Relaxed structures from a DFT study of WCl6 adsorbed on W(110)

They can include metastable forms and reference structures, such as a clean host or a free molecule. Learned potentials proposed many of the starting structures, and made any amorphous part.

A slab (Cl6W65), relaxed in rev-vdW-DF2 with the first 32 atoms held:
71
Lattice="10.9878 0 0 -3.6626 10.3594 0 0 0 25" pbc="T T F"
W 0 0 6
W 2.747 0 6
W 5.494 0 6
W 8.241 0 6
W -0.916 2.59 6
W 1.831 2.59 6
W 4.578 2.59 6
W 7.325 2.59 6
W -1.831 5.18 6
W 0.916 5.18 6
W 3.663 5.18 6
W 6.41 5.18 6
W -2.747 7.769 6
W 0 7.769 6
W 2.747 7.769 6
W 5.494 7.769 6
W 0.916 1.295 8.243
W 3.663 1.295 8.243
W 6.41 1.295 8.243
W 9.156 1.295 8.243
W 0 3.885 8.243
W 2.747 3.885 8.243
W 5.494 3.885 8.243
W 8.241 3.885 8.243
W -0.916 6.475 8.243
W 1.831 6.475 8.243
W 4.578 6.475 8.243
W 7.325 6.475 8.243
W -1.831 9.064 8.243
W 0.916 9.064 8.243
W 3.663 9.064 8.243
W 6.41 9.064 8.243
W 2.73 0.01 10.506
W 8.228 0 10.482
W 10.978 0.01 10.508
W -0.91 2.597 10.51
W 1.832 2.599 10.499
W 4.578 2.575 10.497
W 7.324 2.584 10.478
W -1.812 5.203 10.459
W 0.925 5.174 10.485
W 3.674 5.172 10.497
W 6.423 5.177 10.508
W -2.748 7.786 10.48
W -0.002 7.771 10.493
W 2.752 7.763 10.473
W 5.49 7.763 10.483
W 1.806 10.342 10.46
W 2.751 3.889 12.645
W -0.939 6.484 12.622
W 1.838 6.457 12.646
W 0.916 9.042 12.614
W 3.669 9.039 12.622
W 6.382 1.236 12.676
W 0.894 1.316 12.704
W 3.657 1.345 12.701
W 9.057 1.285 12.738
W 0.027 3.835 12.733
W 5.562 3.881 12.724
W 8.289 3.925 12.685
W 4.51 6.516 12.666
W 7.338 6.484 12.655
W -1.772 9.018 12.664
W 6.376 9.086 12.662
Cl 5.773 5.776 14.6
Cl -3.009 9.897 14.582
W 7.317 2.705 14.746
Cl 5.206 1.27 14.948
Cl -1.37 4.173 14.876
Cl 8.918 1.011 15.257
Cl 6.85 3.608 16.835

A slab (Cl6W65, net moment 1.7 μB), relaxed in rev-vdW-DF2 with the first 32 atoms held:
71
Lattice="10.9878 0 0 -3.6626 10.3594 0 0 0 25" pbc="T T F"
W 0 0 6
W 2.747 0 6
W 5.494 0 6
W 8.241 0 6
W -0.916 2.59 6
W 1.831 2.59 6
W 4.578 2.59 6
W 7.325 2.59 6
W -1.831 5.18 6
W 0.916 5.18 6
W 3.663 5.18 6
W 6.41 5.18 6
W -2.747 7.769 6
W 0 7.769 6
W 2.747 7.769 6
W 5.494 7.769 6
W 0.916 1.295 8.243
W 3.663 1.295 8.243
W 6.41 1.295 8.243
W 9.156 1.295 8.243
W 0 3.885 8.243
W 2.747 3.885 8.243
W 5.494 3.885 8.243
W 8.241 3.885 8.243
W -0.916 6.475 8.243
W 1.831 6.475 8.243
W 4.578 6.475 8.243
W 7.325 6.475 8.243
W -1.831 9.064 8.243
W 0.916 9.064 8.243
W 3.663 9.064 8.243
W 6.41 9.064 8.243
W 5.495 0.001 10.496
W 8.243 -0.001 10.489
W 1.83 2.593 10.479
W 4.577 2.592 10.489
W 7.326 2.591 10.494
W 10.073 2.585 10.487
W 0.903 5.182 10.482
W 3.654 5.184 10.485
W 6.404 5.178 10.487
W 9.151 5.172 10.48
W -2.74 7.758 10.482
W 0.003 7.774 10.514
W 2.736 7.779 10.497
W 5.497 7.769 10.479
W -3.656 10.353 10.485
W -0.904 10.352 10.497
W 0.909 1.324 12.644
W 3.677 1.336 12.633
W -0.003 3.866 12.641
W 8.227 3.866 12.641
W 4.608 6.478 12.644
W 7.309 6.465 12.642
W 3.696 9.092 12.633
W 6.423 1.314 12.655
W 9.164 1.293 12.66
W 2.74 3.902 12.651
W 5.49 3.891 12.66
W -0.938 6.442 12.708
W 1.865 6.46 12.665
W -1.857 9.091 12.665
W 6.429 9.064 12.651
W 0.929 9.083 12.752
Cl 1.962 7.794 14.834
Cl -0.63 9.625 14.834
Cl -0.992 6.363 15.182
W 0.146 7.973 16.629
Cl 1.369 9.702 17.49
Cl 1.117 6.284 17.792
Cl -1.77 8.326 17.793

A slab (Cl6W65, net moment 1.7 μB), relaxed in rev-vdW-DF2 with the first 32 atoms held:
71
Lattice="10.9878 0 0 -3.6626 10.3594 0 0 0 25" pbc="T T F"
W 0 0 6
W 2.747 0 6
W 5.494 0 6
W 8.241 0 6
W -0.916 2.59 6
W 1.831 2.59 6
W 4.578 2.59 6
W 7.325 2.59 6
W -1.831 5.18 6
W 0.916 5.18 6
W 3.663 5.18 6
W 6.41 5.18 6
W -2.747 7.769 6
W 0 7.769 6
W 2.747 7.769 6
W 5.494 7.769 6
W 0.916 1.295 8.243
W 3.663 1.295 8.243
W 6.41 1.295 8.243
W 9.156 1.295 8.243
W 0 3.885 8.243
W 2.747 3.885 8.243
W 5.494 3.885 8.243
W 8.241 3.885 8.243
W -0.916 6.475 8.243
W 1.831 6.475 8.243
W 4.578 6.475 8.243
W 7.325 6.475 8.243
W -1.831 9.064 8.243
W 0.916 9.064 8.243
W 3.663 9.064 8.243
W 6.41 9.064 8.243
W 8.228 0.002 10.482
W 10.979 0.004 10.485
W 1.834 2.59 10.479
W 4.585 2.579 10.482
W 7.329 2.594 10.514
W 10.061 2.599 10.497
W -1.83 5.181 10.496
W 0.918 5.179 10.489
W 3.669 5.173 10.485
W 6.421 5.173 10.497
W -2.748 7.772 10.489
W 0.001 7.77 10.494
W 2.748 7.764 10.487
W 5.493 7.772 10.479
W -0.921 10.358 10.487
W 1.826 10.352 10.48
W 0.945 1.298 12.644
W 3.646 1.286 12.641
W 0.034 3.912 12.632
W 4.571 6.503 12.644
W 7.34 6.515 12.633
W 0.902 9.045 12.641
W 3.659 9.046 12.642
W 6.386 1.262 12.708
W 9.19 1.28 12.664
W 2.766 3.884 12.652
W 5.468 3.911 12.664
W -0.902 6.494 12.656
W 1.839 6.473 12.661
W -1.836 9.071 12.661
W 6.403 9.082 12.652
W 8.255 3.903 12.752
Cl 9.283 2.611 14.835
Cl 6.698 4.448 14.832
Cl 6.328 1.18 15.183
W 7.466 2.791 16.629
Cl 8.695 4.515 17.494
Cl 8.431 1.1 17.793
Cl 5.546 3.153 17.781

A slab (Cl6W65, net moment 1.7 μB), relaxed in rev-vdW-DF2 with the first 32 atoms held:
71
Lattice="10.9878 0 0 -3.6626 10.3594 0 0 0 25" pbc="T T F"
W 0 0 6
W 2.747 0 6
W 5.494 0 6
W 8.241 0 6
W -0.916 2.59 6
W 1.831 2.59 6
W 4.578 2.59 6
W 7.325 2.59 6
W -1.831 5.18 6
W 0.916 5.18 6
W 3.663 5.18 6
W 6.41 5.18 6
W -2.747 7.769 6
W 0 7.769 6
W 2.747 7.769 6
W 5.494 7.769 6
W 0.916 1.295 8.243
W 3.663 1.295 8.243
W 6.41 1.295 8.243
W 9.156 1.295 8.243
W 0 3.885 8.243
W 2.747 3.885 8.243
W 5.494 3.885 8.243
W 8.241 3.885 8.243
W -0.916 6.475 8.243
W 1.831 6.475 8.243
W 4.578 6.475 8.243
W 7.325 6.475 8.243
W -1.831 9.064 8.243
W 0.916 9.064 8.243
W 3.663 9.064 8.243
W 6.41 9.064 8.243
W 0.001 0.001 10.496
W 2.75 -0.001 10.489
W -0.917 2.592 10.489
W 1.832 2.591 10.494
W 4.579 2.585 10.487
W 7.324 2.592 10.479
W 0.911 5.178 10.487
W 3.657 5.172 10.48
W 6.397 5.182 10.482
W 9.148 5.184 10.485
W 0.003 7.769 10.479
W 2.753 7.758 10.482
W 5.497 7.774 10.514
W 8.23 7.778 10.497
W 1.838 10.353 10.485
W 4.59 10.352 10.497
W 6.402 1.324 12.644
W 9.171 1.336 12.633
W 2.733 3.865 12.641
W 5.49 3.866 12.642
W -0.886 6.478 12.644
W 1.815 6.465 12.642
W -1.798 9.092 12.632
W 0.929 1.314 12.655
W 3.67 1.293 12.661
W -0.004 3.891 12.661
W 8.234 3.902 12.651
W 4.555 6.442 12.708
W 7.359 6.459 12.664
W 0.935 9.064 12.651
W 3.637 9.091 12.664
W 6.423 9.083 12.752
Cl 7.455 7.794 14.833
Cl 4.864 9.628 14.832
Cl 4.498 6.363 15.184
W 5.638 7.974 16.628
Cl 6.861 9.703 17.49
Cl 6.61 6.284 17.789
Cl 3.721 8.328 17.788

A slab (Cl6W65, net moment 1.7 μB), relaxed in rev-vdW-DF2 with the first 32 atoms held:
71
Lattice="10.9878 0 0 -3.6626 10.3594 0 0 0 25" pbc="T T F"
W 0 0 6
W 2.747 0 6
W 5.494 0 6
W 8.241 0 6
W -0.916 2.59 6
W 1.831 2.59 6
W 4.578 2.59 6
W 7.325 2.59 6
W -1.831 5.18 6
W 0.916 5.18 6
W 3.663 5.18 6
W 6.41 5.18 6
W -2.747 7.769 6
W 0 7.769 6
W 2.747 7.769 6
W 5.494 7.769 6
W 0.916 1.295 8.243
W 3.663 1.295 8.243
W 6.41 1.295 8.243
W 9.156 1.295 8.243
W 0 3.885 8.243
W 2.747 3.885 8.243
W 5.494 3.885 8.243
W 8.241 3.885 8.243
W -0.916 6.475 8.243
W 1.831 6.475 8.243
W 4.578 6.475 8.243
W 7.325 6.475 8.243
W -1.831 9.064 8.243
W 0.916 9.064 8.243
W 3.663 9.064 8.243
W 6.41 9.064 8.243
W 5.495 0.001 10.496
W 8.243 -0.001 10.489
W 1.83 2.593 10.479
W 4.577 2.592 10.49
W 7.326 2.591 10.494
W 10.073 2.585 10.487
W 0.903 5.182 10.482
W 3.654 5.184 10.485
W 6.404 5.178 10.487
W 9.151 5.173 10.48
W -2.74 7.758 10.482
W 0.003 7.774 10.514
W 2.736 7.778 10.497
W 5.497 7.769 10.479
W -3.656 10.353 10.485
W -0.904 10.352 10.497
W 0.908 1.324 12.643
W 3.677 1.335 12.633
W -0.004 3.866 12.642
W 8.227 3.865 12.641
W 4.608 6.477 12.643
W 7.309 6.465 12.642
W 3.696 9.092 12.633
W 6.423 1.314 12.656
W 9.164 1.293 12.66
W 2.74 3.902 12.651
W 5.489 3.891 12.66
W -0.939 6.441 12.707
W 1.864 6.459 12.665
W -1.857 9.09 12.665
W 6.428 9.063 12.651
W 0.929 9.083 12.752
Cl 1.965 7.796 14.834
Cl -0.627 9.632 14.834
Cl -0.994 6.366 15.182
W 0.146 7.976 16.627
Cl 1.372 9.706 17.483
Cl 1.116 6.285 17.789
Cl -1.769 8.329 17.791
